Relaxed point defects in GaIr2O6 (P-421m)

Each is one defect in a periodic cell, named by the atoms that it adds and removes. Nearby atoms may have rearranged, and its site needn't be the most stable one. Unless it was free, the lattice is the bulk crystal's, which may come from another functional.

One O vacancy (Ga10Ir20O59, net moment 0.1 μB), relaxed in r2SCAN:
89
Lattice="8.9677 4.4839 0 4.4839 -8.9677 0 -8.9677 4.4839 -9.3154" pbc="T T T"
Ga -4.634 -2.4 -8.597
Ga -0.017 -2.264 -8.59
Ga 0.001 2.247 -8.608
Ga -4.478 2.253 -8.597
Ga -0.009 6.722 -8.596
O -1.364 -3.634 -8.531
O 1.329 -0.904 -8.512
O -1.444 0.796 -8.533
O 3.036 0.802 -8.548
O -5.855 0.892 -8.528
O -7.61 3.622 -8.529
O -3.115 3.613 -8.53
O 1.391 3.602 -8.544
O -1.383 5.351 -8.528
O 5.389 1.429 -7.051
O 3.675 3.149 -7.056
Ir -2.243 -4.485 -7.025
O 0.865 -3.13 -6.992
O -0.902 -1.384 -6.989
O 3.593 -1.377 -7.004
Ir 2.206 -0.036 -7.006
O 0.835 1.34 -7.023
O -3.612 1.359 -7
O -5.367 3.116 -7.002
O -0.887 3.089 -7.026
Ir -2.246 4.481 -7.02
Ir 2.244 4.489 -7.039
O 0.867 5.844 -7.009
Ir -2.21 0.032 -6.942
Ir -0.011 -2.255 -5.454
Ir 4.481 -2.244 -5.468
O 3.097 0.862 -5.456
Ir -4.484 2.248 -5.47
Ir 0.002 2.238 -5.478
Ir 4.487 2.249 -5.479
O 1.383 3.603 -5.46
O 3.104 5.347 -5.463
O -1.395 -3.622 -5.439
O 3.108 -3.632 -5.443
O 1.37 -0.874 -5.421
O 5.849 -0.851 -5.444
O -3.101 -0.849 -5.404
O -1.374 0.859 -5.377
O -3.097 3.621 -5.437
O 0.864 -3.111 -3.869
O 5.35 -3.107 -3.895
O -0.871 -1.391 -3.861
O 3.625 -1.385 -3.875
O 8.123 -1.35 -3.886
Ir 6.715 0.003 -3.852
O 0.863 1.383 -3.872
O 5.325 1.379 -3.874
O -0.846 3.107 -3.872
O 3.61 3.094 -3.895
Ir 2.242 4.48 -3.894
O 5.361 5.889 -3.877
Ir 2.255 -4.485 -3.849
Ir -2.249 0 -3.812
Ir 2.239 -0.002 -3.848
O 7.629 -3.574 -2.389
Ir 4.505 -6.711 -2.281
O 1.403 -5.353 -2.293
O 5.869 -5.343 -2.328
O 3.133 -3.618 -2.314
Ir 4.496 -2.258 -2.305
Ir -0.001 -2.249 -2.293
Ir 8.996 -2.202 -2.311
O 1.357 -0.868 -2.303
O 5.856 -0.886 -2.312
O -1.36 0.886 -2.271
O 3.1 0.873 -2.312
O 7.594 0.873 -2.311
Ir 4.449 2.239 -2.304
O 5.819 3.611 -2.305
Ga 6.851 -4.359 -0.873
O 8.03 -5.856 -0.767
O 5.366 -3.164 -0.77
O 9.804 -3.131 -0.797
O 3.626 -1.387 -0.8
O 8.085 -1.382 -0.795
O 5.328 1.376 -0.8
O 9.84 1.372 -0.789
O 8.082 3.098 -0.794
O 5.404 -7.529 -0.745
O 3.701 -5.803 -0.741
Ga 2.265 -4.466 -0.717
Ga 11.154 -4.535 -0.727
Ga 2.245 -0.013 -0.719
Ga 6.715 0.006 -0.725
